Relaxed point defects in BaSrO2 (R-3m)

Each is one defect in a periodic cell, named by the atoms that it adds and removes. Nearby atoms may have rearranged, and its site needn't be the most stable one. Unless it was free, the lattice is the bulk crystal's, which may come from another functional.

One interstitial Cu atom (Ba23CuO46Sr23, charge +1), relaxed in r2SCAN:
93
Lattice="0 2.1797 12.4137 11.3262 -2.1797 6.2068 9.4385 9.8088 0" pbc="T T T"
O 7.546 4.335 1.604
O 9.472 7.65 1.627
O 1.901 1.1 1.67
Sr 5.66 5.326 2.939
Sr 5.618 -1 3.109
Sr 3.745 2.19 3.088
Sr 7.561 2.185 3.089
Sr 9.474 5.432 3.065
Sr 11.328 8.725 3.093
O 7.671 6.475 4.415
O 3.754 0.037 4.536
O 5.667 3.316 4.526
O 9.443 3.265 4.523
O 11.322 6.54 4.536
O 7.54 0.003 4.552
O 15.025 6.637 4.628
O 9.413 9.791 4.56
Ba 1.853 1.09 6.2
Ba 5.646 1.11 6.188
Ba 9.45 1.102 6.193
Ba 13.213 1.09 6.188
Ba 3.75 4.334 6.2
Ba 7.569 4.33 6.203
Ba 11.322 4.359 6.19
Ba 15.077 4.363 6.203
Ba 9.424 7.609 6.189
Ba 13.166 7.67 6.202
Ba 16.985 7.733 6.357
O 11.302 2.169 7.848
O 15.104 2.165 7.808
O 5.66 5.47 7.803
O 13.176 5.476 7.832
O 9.449 -1.074 7.885
O 3.768 2.18 7.851
O 7.544 2.173 7.855
O 9.43 5.445 7.859
O 16.989 5.453 7.864
O 7.475 8.652 7.874
O 11.261 8.732 7.877
O 15.075 8.75 7.876
Sr 15.016 6.565 9.234
Sr 18.954 6.559 9.234
Sr 7.547 0.026 9.338
Sr 11.319 0.005 9.319
Sr 1.887 3.267 9.297
Sr 5.66 3.257 9.291
Sr 9.431 3.261 9.308
Sr 13.174 3.254 9.277
Sr 7.539 6.509 9.303
Sr 11.297 6.54 9.302
Sr 9.449 9.824 9.327
Sr 13.205 9.821 9.315
O 14.987 4.3 10.615
O 13.193 1.089 10.746
O 3.778 4.34 10.727
O 7.543 4.346 10.732
O 11.322 4.356 10.748
O 9.431 7.637 10.742
O 16.984 7.579 10.706
O 11.319 10.899 10.733
O 5.669 1.075 10.769
O 9.415 1.067 10.777
O 13.233 7.624 10.754
O 5.662 7.707 10.752
Ba 16.993 5.18 11.767
Ba 5.66 5.431 12.347
Ba 0.04 2.212 12.405
Ba 3.783 2.168 12.402
Ba 7.549 2.187 12.427
Ba 11.311 2.169 12.403
Ba 9.446 5.445 12.39
Ba 13.217 5.429 12.385
Ba 7.578 8.719 12.41
Ba 11.347 8.719 12.398
Ba 15.148 8.682 12.426
Ba 18.818 8.679 12.432
O 11.376 6.538 14.037
O 11.29 -0.02 14.065
O 5.649 3.295 14.061
O 9.443 3.29 14.068
O 13.216 3.265 14.056
Cu 16.964 6.309 14.14
O 15.132 6.485 14.098
O 13.236 9.794 14.066
O 16.981 9.855 14.146
Sr 9.479 1.174 15.52
Sr 15.101 4.326 15.511
Sr 11.349 4.375 15.503
Sr 13.2 7.648 15.529
Sr 16.986 8.093 15.905
O 11.343 2.207 16.937
O 13.222 5.463 16.946
O 18.938 8.815 17.048

One interstitial Li atom (Ba12LiO24Sr12, charge +1), relaxed in r2SCAN:
49
Lattice="-7.5508 2.1797 -6.2068 -1.8877 -7.629 -6.2068 -9.4385 1.0899 6.2068" pbc="T T T"
Sr -9.453 -3.254 -9.306
O -9.448 -5.439 -7.899
O -5.67 -5.397 -7.847
O -11.363 -2.224 -7.848
O -7.524 -2.181 -7.849
Ba -9.443 -1.07 -6.259
Ba -15.105 -4.367 -6.197
Ba -11.35 -4.376 -6.218
Ba -7.571 -4.343 -6.207
Ba -3.765 -4.29 -6.156
Ba -5.62 -1.083 -6.153
O -7.595 -6.544 -4.576
O -3.77 -6.497 -4.59
O -17.016 -3.264 -4.579
O -9.485 -3.274 -4.573
O -13.223 -3.233 -4.561
O -11.31 0.03 -4.59
O -7.53 0.018 -4.586
O -5.711 -3.279 -4.533
Sr -11.321 -2.154 -3.161
Sr -13.204 1.116 -3.164
Sr -9.408 1.132 -3.184
Sr -5.715 -5.476 -3.109
Sr -9.463 -5.442 -3.094
Sr -15.111 -2.167 -3.087
Sr -7.619 -2.176 -3.112
Sr -5.676 1.106 -3.1
Sr -13.221 -5.225 -3.045
Sr -3.994 -2.276 -3.013
O -1.92 -1.086 -1.819
O -13.241 -1.082 -1.708
O -9.438 -1.08 -1.721
O -11.335 2.205 -1.721
O -7.613 -4.373 -1.639
O -11.324 -4.3 -1.642
O -5.744 -1.063 -1.642
O -15.066 2.181 -1.642
Ba -11.328 0.022 -0.268
Ba -3.782 0.017 -0.05
Ba -5.7 -3.267 0.021
Ba -9.468 -3.234 0.011
Ba -7.602 0.019 -0.005
O -7.541 -2.175 1.649
O -11.352 -1.952 1.74
O -13.045 0.981 1.734
O -9.648 0.986 1.741
Li -11.36 -0.009 2.395
Sr -9.26 -1.177 3.165
Ba -9.462 1.099 6.157

One interstitial S atom (Ba12O24SSr12, charge +6), relaxed in r2SCAN:
49
Lattice="-7.5508 2.1797 -6.2068 -1.8877 -7.629 -6.2068 -9.4385 1.0899 6.2068" pbc="T T T"
Sr -6.969 -6.203 -9.608
Sr -9.444 -3.158 -9.373
O -5.644 -5.435 -7.848
O -11.291 -2.158 -7.817
O -7.608 -2.246 -7.782
Ba -15.059 -4.332 -6.347
Ba -7.514 -4.405 -6.236
Ba -9.535 -1.143 -6.222
Ba -11.371 -4.365 -6.119
Ba -13.243 -1.125 -6.118
O -3.828 -6.558 -4.575
O -13.192 -3.256 -4.573
O -5.708 -3.296 -4.569
O -17 -3.135 -4.577
O -9.513 -3.323 -4.521
O -11.414 -0.037 -4.524
O -7.482 -6.501 -4.434
O -7.457 0.063 -3.898
Sr -7.602 -2.703 -3.266
Sr -9.931 1.316 -3.273
Sr -3.681 -2.239 -3.165
Sr -5.621 -5.419 -3.083
Sr -11.471 -2.261 -3.14
Sr -13.113 -5.482 -3.046
Sr -9.496 -5.453 -2.954
Sr -15.082 -2.074 -3.044
Sr -13.249 1.045 -2.955
S -7.441 0.078 -2.414
O -8.652 -0.618 -1.913
O -6.226 -0.622 -1.934
O -7.439 1.483 -1.941
O -11.288 -4.346 -1.583
O -7.558 -4.339 -1.599
O -13.188 -1.058 -1.582
O -1.974 -1.103 -1.575
O -15.158 2.149 -1.591
O -11.315 2.169 -1.598
Ba -11.339 -6.473 -0.026
Ba -13.203 -3.262 -0.002
Ba -15.054 -0.041 -0.024
Ba -3.802 0.058 -0.036
Ba -9.429 -3.262 0.115
Ba -11.313 0.008 0.112
Ba -7.535 0.009 0.684
O -13.104 1.014 1.629
O -11.321 -2.175 1.734
O -7.549 -2.206 1.769
O -9.461 1.106 1.767
Sr -9.509 -1.13 3.277

One interstitial S atom (Ba12O24SSr12, charge +5, atomic moments summing to 0.8 μB), loosely relaxed in r2SCAN:
49
Lattice="-7.5508 2.1797 -6.2068 -1.8877 -7.629 -6.2068 -9.4385 1.0899 6.2068" pbc="T T T"
O -10.779 -4.789 -10.345
Sr -9.237 -2.983 -9.242
O -9.44 -5.451 -8.379
O -5.546 -5.37 -7.813
O -11.21 -2.181 -7.825
O -7.425 -2.12 -7.813
Ba -11.334 -4.365 -6.243
Ba -15.1 -4.313 -6.195
Ba -13.226 -1.096 -6.176
Ba -9.423 -1.051 -6.169
Ba -7.442 -4.301 -6.134
O -11.394 -0.041 -4.71
O -7.49 -6.516 -4.572
O -13.159 -3.341 -4.591
O -5.651 -3.263 -4.568
O -9.384 -3.227 -4.571
O -16.9 -3.217 -4.44
O -7.642 0.686 -4.138
S -8.491 1.633 -3.272
Sr -9.375 -5.413 -3.182
Sr -11.333 -2.506 -3.189
Sr -13.498 1.244 -3.19
Sr -13.177 -5.439 -3.066
Sr -14.977 -2.109 -3.094
Sr -5.708 -5.398 -3.035
Sr -7.527 -2.247 -3.032
Sr -3.821 -2.208 -2.998
Sr -5.312 1.122 -3.034
Sr -10.786 0.31 -2.532
O -11.327 -4.383 -1.661
O -7.515 -4.341 -1.728
O -13.007 -0.971 -1.665
O -15.121 2.189 -1.662
O -9.395 -1.302 -1.566
O -1.848 -1.066 -1.64
O -5.602 -0.988 -1.619
O -11.479 2.323 -1.572
Ba -11.226 -6.483 -0.249
Ba -13.13 -3.146 -0.08
Ba -14.952 0.012 -0.078
Ba -9.394 -3.296 0.014
Ba -7.556 -0.008 -0.036
Ba -3.734 -0.005 0.041
Ba -11.321 0.002 0.456
O -7.586 -2.098 1.618
O -11.329 -2.183 1.714
O -13.217 1.087 1.716
O -9.349 1.14 1.655
Sr -9.412 -1.066 3.142

One interstitial P atom (Ba12O24PSr12, charge -3), loosely relaxed in r2SCAN:
49
Lattice="-7.5508 2.1797 -6.2068 -1.8877 -7.629 -6.2068 -9.4385 1.0899 6.2068" pbc="T T T"
Sr -9.404 -3.276 -9.205
O -5.684 -5.484 -7.801
O -11.29 -2.195 -7.765
O -7.576 -2.185 -7.809
O -9.34 -5.391 -7.75
Ba -15.134 -4.502 -6.174
Ba -9.445 -1.092 -6.175
Ba -11.27 -4.355 -6.129
Ba -7.449 -4.308 -6.148
Ba -7.601 2.144 -6.091
Ba -3.818 -4.569 -5.986
Ba -5.843 -1.026 -5.989
O -13.222 -3.715 -4.676
O -10.914 0.208 -4.619
O -7.492 -6.485 -4.481
O -17.046 -3.306 -4.531
O -9.362 -3.253 -4.487
O -3.745 -6.575 -4.296
O -5.736 -3.309 -4.319
O -7.549 0.036 -4.296
O -13.223 -1.054 -3.927
Sr -15.115 -2.174 -3.168
Sr -11.323 -2.14 -3.162
Sr -3.782 -2.184 -3.097
Sr -13.201 1.109 -3.117
Sr -5.669 -5.471 -2.969
Sr -13.217 -5.446 -2.994
Sr -9.437 -5.441 -2.99
Sr -7.581 -2.172 -2.971
Sr -9.409 1.098 -2.977
Sr -5.649 1.119 -2.99
O -11.361 -4.493 -1.561
O -9.354 -1.062 -1.575
O -5.655 -1.055 -1.559
O -1.924 -1.113 -1.579
O -15.211 2.207 -1.57
O -11.266 2.241 -1.574
O -7.627 -4.402 -1.538
P -13.173 -1.083 -1.193
Ba -5.721 -3.303 -0.041
Ba -9.594 -3.22 0.019
Ba -3.773 -0.021 0.048
Ba -7.515 0.048 0.08
Ba -11.118 0.119 0.272
O -7.974 -1.958 1.515
O -11.34 -2.231 1.874
O -13.259 1.108 1.868
O -9.31 1.17 1.873
Sr -9.442 -1.092 3.204

One interstitial P atom (Ba12O24PSr12, charge -1), loosely relaxed in r2SCAN:
49
Lattice="-7.5508 2.1797 -6.2068 -1.8877 -7.629 -6.2068 -9.4385 1.0899 6.2068" pbc="T T T"
Ba -9.42 -5.442 -12.36
Sr -9.41 -3.048 -9.44
P -9.412 -5.443 -7.855
O -5.606 -5.444 -7.889
O -11.32 -2.11 -7.912
O -7.52 -2.141 -7.888
Ba -9.403 -1.137 -6.271
Ba -15.078 -4.322 -6.248
Ba -11.4 -4.193 -6.036
Ba -7.348 -4.236 -6.04
O -3.82 -6.48 -4.659
O -7.515 -0.074 -4.664
O -11.379 -0.038 -4.612
O -7.523 -6.507 -4.526
O -16.96 -3.259 -4.545
O -9.393 -3.259 -4.524
O -13.283 -3.24 -4.484
O -5.528 -3.202 -4.493
Sr -9.552 1.033 -3.325
Sr -5.457 1 -3.234
Sr -5.607 -5.452 -3.093
Sr -13.152 -5.45 -3.077
Sr -9.404 -5.425 -3.098
Sr -15.107 -2.184 -3.096
Sr -11.327 -2.187 -3.092
Sr -7.524 -2.119 -3.089
Sr -3.713 -2.146 -3.138
Sr -13.218 1.089 -3.101
O -11.544 2.254 -1.755
O -7.509 -4.335 -1.669
O -9.478 -1.323 -1.749
O -13.145 -1.05 -1.667
O -5.592 -1.132 -1.706
O -11.309 -4.371 -1.639
O -1.871 -1.081 -1.617
O -15.094 2.193 -1.638
O -8.916 1.398 -1.109
Ba -15.006 0.015 -0.05
Ba -11.087 0.133 -0.11
Ba -3.81 0.057 -0.068
Ba -9.402 -3.272 -0.037
Ba -5.646 -3.256 -0.041
Ba -13.145 -3.195 -0.048
Ba -7.458 -0.142 0.179
O -11.264 -2.071 1.589
O -13.088 1.087 1.585
O -7.556 -2.261 1.717
O -9.392 1.104 1.839
Sr -9.41 -1.045 3.14

One interstitial P atom (Ba12O24PSr12, charge +1), loosely relaxed in r2SCAN:
49
Lattice="-7.5508 2.1797 -6.2068 -1.8877 -7.629 -6.2068 -9.4385 1.0899 6.2068" pbc="T T T"
Sr -9.477 -3.267 -9.233
O -5.71 -5.543 -7.958
O -13.236 -5.16 -7.964
O -9.484 -5.433 -7.877
O -11.337 -2.131 -7.752
O -7.512 -2.146 -7.769
Ba -3.911 -4.393 -6.331
Ba -11.363 -4.362 -6.199
Ba -15.075 -4.271 -6.2
Ba -7.597 -4.343 -6.157
Ba -5.562 -1.133 -6.12
Ba -13.271 -1.035 -6.093
Ba -9.422 -1.046 -6.142
O -7.585 -6.458 -4.533
O -3.745 -6.473 -4.526
O -13.235 -3.321 -4.544
O -17.024 -3.25 -4.47
O -9.405 -3.238 -4.54
O -5.701 -3.216 -4.5
O -7.446 0.054 -4.546
O -11.352 0.038 -4.383
Sr -9.348 1.191 -3.274
Sr -13.306 1.262 -3.258
Sr -11.349 -2.329 -3.222
Sr -13.065 -5.596 -3.084
Sr -5.648 -5.367 -3.124
Sr -15.147 -2.231 -3.121
Sr -7.56 -2.134 -3.068
Sr -9.369 -5.328 -3.037
Sr -5.818 1.178 -2.959
Sr -3.948 -2.273 -2.856
O -13.391 -1.195 -1.768
O -9.366 -1.132 -1.798
O -11.342 -4.301 -1.623
O -5.702 -1.036 -1.62
O -7.549 -4.309 -1.49
O -14.944 2.212 -1.539
O -1.882 -0.992 -1.347
Ba -11.418 0.108 -1.062
Ba -11.266 -6.447 0.041
Ba -9.524 -3.136 0.024
Ba -3.843 0.047 0.015
Ba -7.807 0.04 0.081
O -12.514 0.22 1.325
P -11.192 -0.772 1.64
O -11.717 -2.35 1.735
O -7.598 -2.113 1.717
O -9.222 1.379 1.809
Sr -9.154 -1.068 3.433

One interstitial P atom (Ba12O24PSr12, charge +3), loosely relaxed in r2SCAN:
49
Lattice="-7.5508 2.1797 -6.2068 -1.8877 -7.629 -6.2068 -9.4385 1.0899 6.2068" pbc="T T T"
O -10.887 -5.122 -10.509
Sr -9.24 -3.096 -9.273
O -9.595 -5.808 -8.467
O -11.28 -2.21 -7.872
O -7.534 -2.118 -7.756
O -5.502 -5.398 -7.71
Ba -11.348 -4.335 -6.217
Ba -13.261 -1.084 -6.152
Ba -9.512 -1.065 -6.208
Ba -5.673 -1.003 -6.156
Ba -15.172 -4.291 -6.13
Ba -7.453 -4.284 -6.106
O -7.475 -6.488 -4.55
O -13.13 -3.306 -4.569
O -9.394 -3.229 -4.561
O -5.694 -3.254 -4.549
O -11.508 -0.044 -4.522
O -16.75 -2.989 -4.365
O -8.135 0.08 -4.136
P -7.728 1.6 -3.863
Sr -9.371 -5.386 -3.188
Sr -13.134 -5.406 -3.142
Sr -11.335 -2.261 -3.113
Sr -13.363 1.163 -3.071
Sr -5.747 -5.381 -2.963
Sr -7.6 -2.172 -2.992
Sr -3.792 -2.201 -3.035
Sr -15.007 -2.065 -3.04
Sr -5.169 1.128 -2.923
Sr -10.138 0.763 -2.762
O -11.331 -4.279 -1.715
O -7.56 -4.331 -1.697
O -1.875 -1.064 -1.67
O -15.117 2.171 -1.67
O -5.559 -1.016 -1.585
O -9.49 -1.162 -1.509
O -13.222 -1.003 -1.485
O -11.456 2.317 -1.529
Ba -11.265 -6.417 -0.454
Ba -9.42 -3.274 0.042
Ba -13.155 -3.152 -0.018
Ba -7.534 0.007 -0.005
Ba -3.706 -0.041 0.108
Ba -11.352 -0.003 0.225
O -11.334 -2.194 1.744
O -7.544 -2.064 1.652
O -13.199 1.101 1.713
O -9.375 1.145 1.67
Sr -9.419 -1.079 3.077

One interstitial P atom (Ba12O24PSr12, charge +5), loosely relaxed in r2SCAN:
49
Lattice="-7.5508 2.1797 -6.2068 -1.8877 -7.629 -6.2068 -9.4385 1.0899 6.2068" pbc="T T T"
Sr -9.917 -3.093 -9.475
P -7.485 -4.337 -8.608
O -8.754 -5.069 -8.095
O -6.211 -5.071 -8.111
O -7.486 -2.867 -8.113
O -11.368 -2.215 -7.829
Ba -3.871 -4.34 -6.269
Ba -5.695 -1.186 -6.276
Ba -15.113 -4.422 -6.208
Ba -9.509 -1.132 -6.161
Ba -11.344 -4.382 -6.127
Ba -7.59 -4.378 -5.575
O -13.139 -3.359 -4.593
O -7.663 -0.089 -4.551
O -11.32 0.004 -4.599
O -7.592 -6.601 -4.452
O -3.904 -6.59 -4.548
O -5.641 -3.258 -4.455
O -9.514 -3.275 -4.448
O -16.94 -3.255 -3.955
Sr -14.625 -1.902 -3.381
Sr -5.75 0.573 -3.276
Sr -13.184 -5.52 -3.17
Sr -9.597 0.999 -3.161
Sr -11.273 -2.227 -3.06
Sr -3.788 -2.191 -3.107
Sr -13.23 1.158 -3.066
Sr -5.741 -5.514 -2.973
Sr -7.645 -2.214 -2.974
Sr -9.55 -5.513 -2.948
O -13.222 -1.096 -1.664
O -11.45 -4.401 -1.587
O -7.653 -4.416 -1.596
O -9.434 -1.104 -1.594
O -5.713 -1.112 -1.617
O -1.89 -1.091 -1.617
O -15.2 2.094 -1.589
O -11.338 2.186 -1.598
Ba -5.659 -3.268 -0.125
Ba -9.498 -3.247 -0.004
Ba -0.115 -0.065 -0.001
Ba -11.361 -0.019 -0.017
Ba -3.846 -0.035 0.043
Ba -7.576 0.001 0.076
O -11.426 -2.219 1.618
O -7.594 -2.069 1.61
O -13.296 1.014 1.613
O -9.48 1.066 1.725
Sr -9.484 -1.022 3.035

One interstitial P atom (Ba12O24PSr12, atomic moments summing to 0.6 μB), loosely relaxed in r2SCAN:
49
Lattice="-7.5508 2.1797 -6.2068 -1.8877 -7.629 -6.2068 -9.4385 1.0899 6.2068" pbc="T T T"
Ba -9.423 -5.44 -12.368
Sr -9.406 -3.009 -9.453
O -5.609 -5.453 -7.877
P -9.367 -5.411 -7.868
O -11.312 -2.104 -7.913
O -7.528 -2.135 -7.876
Ba -15.086 -4.33 -6.266
Ba -9.398 -1.12 -6.272
Ba -7.363 -4.252 -6.016
Ba -11.42 -4.154 -6.025
O -7.527 -6.513 -4.55
O -3.781 -6.519 -4.584
O -11.399 -0.043 -4.599
O -7.532 -0.015 -4.585
O -17.001 -3.28 -4.522
O -13.292 -3.258 -4.493
O -9.403 -3.268 -4.55
O -5.567 -3.217 -4.533
Sr -9.609 0.994 -3.323
Sr -3.72 -2.149 -3.156
Sr -5.421 0.983 -3.245
Sr -13.144 -5.461 -3.08
Sr -5.602 -5.463 -3.084
Sr -9.402 -5.432 -3.1
Sr -15.13 -2.197 -3.101
Sr -11.344 -2.184 -3.082
Sr -7.533 -2.117 -3.085
Sr -13.227 1.075 -3.08
O -9.48 -1.275 -1.752
O -11.503 2.233 -1.756
O -11.311 -4.364 -1.651
O -7.51 -4.336 -1.671
O -13.171 -1.067 -1.655
O -5.59 -1.122 -1.705
O -1.879 -1.088 -1.635
O -15.098 2.191 -1.649
O -8.791 1.461 -1.106
Ba -9.405 -3.275 -0.056
Ba -13.138 -3.206 -0.059
Ba -15.006 0.029 -0.06
Ba -11.099 0.128 -0.079
Ba -3.78 0.051 -0.07
Ba -5.645 -3.261 -0.044
Ba -7.419 -0.186 0.186
O -11.269 -2.071 1.586
O -13.09 1.086 1.585
O -7.576 -2.258 1.713
O -9.379 1.12 1.794
Sr -9.412 -1.027 3.126

One interstitial P atom (Ba12O24PSr12, charge +2, atomic moments summing to 0.6 μB), loosely relaxed in r2SCAN:
49
Lattice="-7.5508 2.1797 -6.2068 -1.8877 -7.629 -6.2068 -9.4385 1.0899 6.2068" pbc="T T T"
Sr -9.481 -3.292 -9.22
O -13.235 -5.172 -7.982
O -5.699 -5.52 -7.93
O -9.481 -5.421 -7.885
O -11.349 -2.153 -7.751
O -7.493 -2.135 -7.768
Ba -3.899 -4.395 -6.322
Ba -11.353 -4.37 -6.19
Ba -15.077 -4.233 -6.237
Ba -9.425 -1.058 -6.164
Ba -7.599 -4.333 -6.141
Ba -5.583 -1.138 -6.126
Ba -13.261 -1.047 -6.067
O -7.571 -6.475 -4.563
O -3.729 -6.48 -4.559
O -7.452 0.06 -4.551
O -13.232 -3.312 -4.538
O -17.024 -3.24 -4.506
O -9.418 -3.239 -4.542
O -5.704 -3.205 -4.491
O -11.337 0.053 -4.403
Sr -9.346 1.196 -3.277
Sr -13.294 1.253 -3.272
Sr -11.336 -2.298 -3.22
Sr -13.079 -5.512 -3.08
Sr -5.649 -5.378 -3.131
Sr -9.382 -5.345 -3.072
Sr -15.143 -2.211 -3.102
Sr -7.586 -2.125 -3.075
Sr -5.818 1.198 -2.956
Sr -4.05 -2.288 -2.795
O -9.393 -1.123 -1.769
O -13.348 -1.168 -1.749
O -11.341 -4.296 -1.619
O -1.891 -1.08 -1.562
O -5.734 -1.012 -1.595
O -7.577 -4.29 -1.502
O -14.93 2.208 -1.545
Ba -11.395 0.143 -1.024
Ba -11.277 -6.467 0.023
Ba -9.488 -3.183 0.001
Ba -3.809 0.034 -0.007
Ba -7.75 0.043 0.065
O -12.452 0.191 1.496
P -11.212 -0.823 1.643
O -7.611 -2.123 1.704
O -11.758 -2.3 1.845
O -9.269 1.312 1.823
Sr -9.115 -1.05 3.424

One interstitial P atom (Ba12O24PSr12, charge +4, atomic moments summing to 0.8 μB), loosely relaxed in r2SCAN:
49
Lattice="-7.5508 2.1797 -6.2068 -1.8877 -7.629 -6.2068 -9.4385 1.0899 6.2068" pbc="T T T"
O -10.8 -4.91 -10.46
Sr -9.345 -2.919 -9.168
O -9.491 -5.617 -8.431
O -5.525 -5.424 -7.753
O -11.293 -2.169 -7.824
O -7.519 -2.099 -7.778
Ba -15.155 -4.33 -6.173
Ba -11.364 -4.318 -6.182
Ba -13.233 -1.079 -6.16
Ba -7.485 -4.312 -6.149
Ba -9.476 -1.02 -6.146
O -7.481 -6.51 -4.566
O -13.216 -3.299 -4.567
O -9.393 -3.208 -4.573
O -5.708 -3.281 -4.533
O -11.424 -0.035 -4.495
O -17.16 -3.303 -4.288
O -7.859 0.351 -4.155
P -7.64 1.894 -3.798
Sr -13.146 -5.414 -3.168
Sr -9.362 -5.385 -3.193
Sr -11.367 -2.267 -3.097
Sr -13.338 1.122 -3.084
Sr -5.76 -5.392 -2.981
Sr -7.586 -2.198 -2.998
Sr -3.79 -2.198 -3.043
Sr -15.076 -2.137 -3.024
Sr -5.174 0.988 -2.896
Sr -10.021 0.785 -2.773
O -11.327 -4.312 -1.714
O -7.556 -4.333 -1.673
O -1.903 -1.075 -1.681
O -15.088 2.167 -1.688
O -5.569 -1.044 -1.567
O -11.452 2.269 -1.552
O -9.471 -1.2 -1.538
O -13.267 -1.091 -1.549
Ba -11.278 -6.475 -0.499
Ba -9.443 -3.299 0.026
Ba -13.18 -3.209 0.003
Ba -15.09 0.031 0.024
Ba -7.525 -0.033 0.027
Ba -3.7 -0.037 0.122
Ba -11.363 -0.012 0.179
O -9.368 1.135 1.646
O -11.328 -2.166 1.706
O -7.585 -2.16 1.65
O -13.195 1.088 1.68
Sr -9.408 -1.068 3.054

One interstitial Fe atom (Ba12FeO24Sr12, charge +2, atomic moments summing to 3.8 μB), loosely relaxed in r2SCAN:
49
Lattice="-7.5508 2.1797 -6.2068 -1.8877 -7.629 -6.2068 -9.4385 1.0899 6.2068" pbc="T T T"
Sr -9.44 -3.262 -9.282
O -9.438 -5.424 -7.906
O -5.646 -5.384 -7.832
O -11.367 -2.27 -7.806
O -7.513 -2.164 -7.83
Ba -9.43 -1.072 -6.25
Ba -15.076 -4.355 -6.19
Ba -11.336 -4.388 -6.203
Ba -7.551 -4.34 -6.199
Ba -13.269 -1.104 -6.11
O -7.596 -6.533 -4.579
O -3.747 -6.477 -4.604
O -17.013 -3.262 -4.581
O -9.473 -3.278 -4.58
O -11.294 0.042 -4.583
O -7.5 0.03 -4.61
O -5.697 -3.266 -4.515
O -13.208 -3.242 -4.541
Sr -11.295 -2.169 -3.197
Sr -13.211 1.144 -3.191
Sr -9.352 1.158 -3.237
Sr -5.707 -5.495 -3.118
Sr -9.404 -5.408 -3.053
Sr -15.116 -2.16 -3.072
Sr -7.63 -2.155 -3.122
Sr -5.673 1.118 -3.071
Sr -13.162 -5.17 -2.977
Sr -4.157 -2.379 -2.832
O -1.966 -1.109 -1.908
O -9.4 -1.083 -1.76
O -11.319 2.241 -1.761
O -13.244 -1.088 -1.73
O -7.6 -4.358 -1.636
O -11.285 -4.277 -1.63
O -5.78 -1.048 -1.596
O -15.036 2.209 -1.63
Ba -11.268 0.054 -0.542
Ba -11.306 -6.5 -0.026
Ba -9.445 -3.22 0.023
Ba -7.599 0.045 0
Ba -3.771 0.036 -0.046
Ba -13.199 -3.175 0.066
Ba -15.03 -0.003 0.058
O -7.542 -2.152 1.66
O -9.781 0.917 1.715
O -11.337 -1.963 1.771
O -13.057 1.012 1.775
Fe -11.562 -0.108 2.202
Sr -9.196 -1.154 3.225

One interstitial Fe atom (Ba12FeO24Sr12, charge +4, atomic moments summing to 3.7 μB), relaxed in r2SCAN:
49
Lattice="-7.5508 2.1797 -6.2068 -1.8877 -7.629 -6.2068 -9.4385 1.0899 6.2068" pbc="T T T"
Sr -9.431 -3.316 -9.254
O -9.421 -5.439 -7.916
O -5.603 -5.383 -7.807
O -11.344 -2.307 -7.812
O -7.463 -2.162 -7.805
Ba -15.065 -4.358 -6.225
Ba -11.335 -4.398 -6.249
Ba -7.549 -4.359 -6.188
Ba -9.417 -1.128 -6.207
Ba -3.761 -4.279 -6.134
Ba -13.254 -1.114 -6.094
Ba -5.585 -1.118 -6.135
O -7.585 -6.564 -4.592
O -3.723 -6.479 -4.607
O -17.024 -3.29 -4.585
O -13.204 -3.252 -4.566
O -9.477 -3.289 -4.592
O -11.264 0.037 -4.594
O -7.472 0.014 -4.608
O -5.689 -3.285 -4.538
Sr -11.276 -2.169 -3.219
Sr -13.181 1.128 -3.217
Sr -9.348 1.141 -3.241
Sr -5.689 -5.532 -3.13
Sr -15.109 -2.183 -3.084
Sr -7.636 -2.161 -3.129
Sr -9.341 -5.393 -3.037
Sr -13.171 -5.012 -2.958
Sr -5.7 1.12 -3.047
Sr -4.243 -2.45 -2.836
O -2.06 -1.191 -2.027
O -9.407 -1.098 -1.756
O -11.318 2.211 -1.758
O -13.265 -1.12 -1.736
O -7.592 -4.383 -1.611
O -11.263 -4.301 -1.647
O -5.782 -1.042 -1.603
O -15.02 2.207 -1.646
Ba -11.315 0.007 -0.592
Ba -11.269 -6.506 -0.001
Ba -9.419 -3.24 -0.017
Ba -7.588 0.013 -0.042
Ba -3.797 0.04 -0.002
O -7.53 -2.18 1.64
O -9.961 0.788 1.72
O -11.287 -1.786 1.898
O -12.854 0.922 1.9
Fe -11.425 -0.059 2.386
Sr -9.037 -1.273 3.249

One interstitial Fe atom (Ba12FeO24Sr12, atomic moments summing to 2.2 μB), relaxed in r2SCAN:
49
Lattice="-7.5508 2.1797 -6.2068 -1.8877 -7.629 -6.2068 -9.4385 1.0899 6.2068" pbc="T T T"
Sr -9.491 -3.298 -9.3
O -5.831 -5.504 -7.934
O -7.521 -2.177 -7.86
O -9.459 -5.428 -7.838
O -11.337 -2.204 -7.733
Ba -15.106 -4.351 -6.221
Ba -11.337 -4.39 -6.207
Ba -7.539 -4.346 -6.224
Ba -9.394 -1.079 -6.23
Ba -7.515 2.164 -6.174
O -9.394 -3.263 -4.584
O -17.015 -3.22 -4.559
O -7.512 -0.057 -4.551
O -11.302 0.018 -4.59
O -3.753 -6.691 -4.484
O -7.53 -6.52 -4.537
Fe -3.762 -3.41 -4.538
O -13.206 -3.268 -4.537
O -5.608 -3.336 -4.48
Sr -13.144 -5.459 -3.226
Sr -15.171 -2.129 -3.188
Sr -11.262 -2.142 -3.222
Sr -9.385 -5.461 -3.119
Sr -7.563 -2.172 -3.078
Sr -13.223 1.087 -3.107
Sr -9.442 1.056 -3.072
Sr -5.739 1.171 -3.112
Sr -5.622 -5.468 -3.05
Sr -3.799 -1.663 -2.734
O -13.201 -1.092 -1.869
O -11.156 -4.404 -1.778
O -7.548 -4.346 -1.655
O -9.467 -1.112 -1.665
O -15.066 2.145 -1.659
O -5.797 -1.036 -1.584
O -1.795 -0.973 -1.613
O -11.35 2.147 -1.644
Ba -13.207 -3.458 -0.669
Ba -9.472 -3.259 -0.032
Ba -5.679 -3.261 0.014
Ba -14.997 -0.062 0.022
Ba -11.431 -0.077 0.002
Ba -7.589 0.016 0.023
Ba -3.762 0.09 0.156
O -7.607 -2.164 1.647
O -11.36 -2.228 1.739
O -9.483 1.031 1.66
O -13.218 1.24 1.723
Sr -9.406 -1.076 3.14
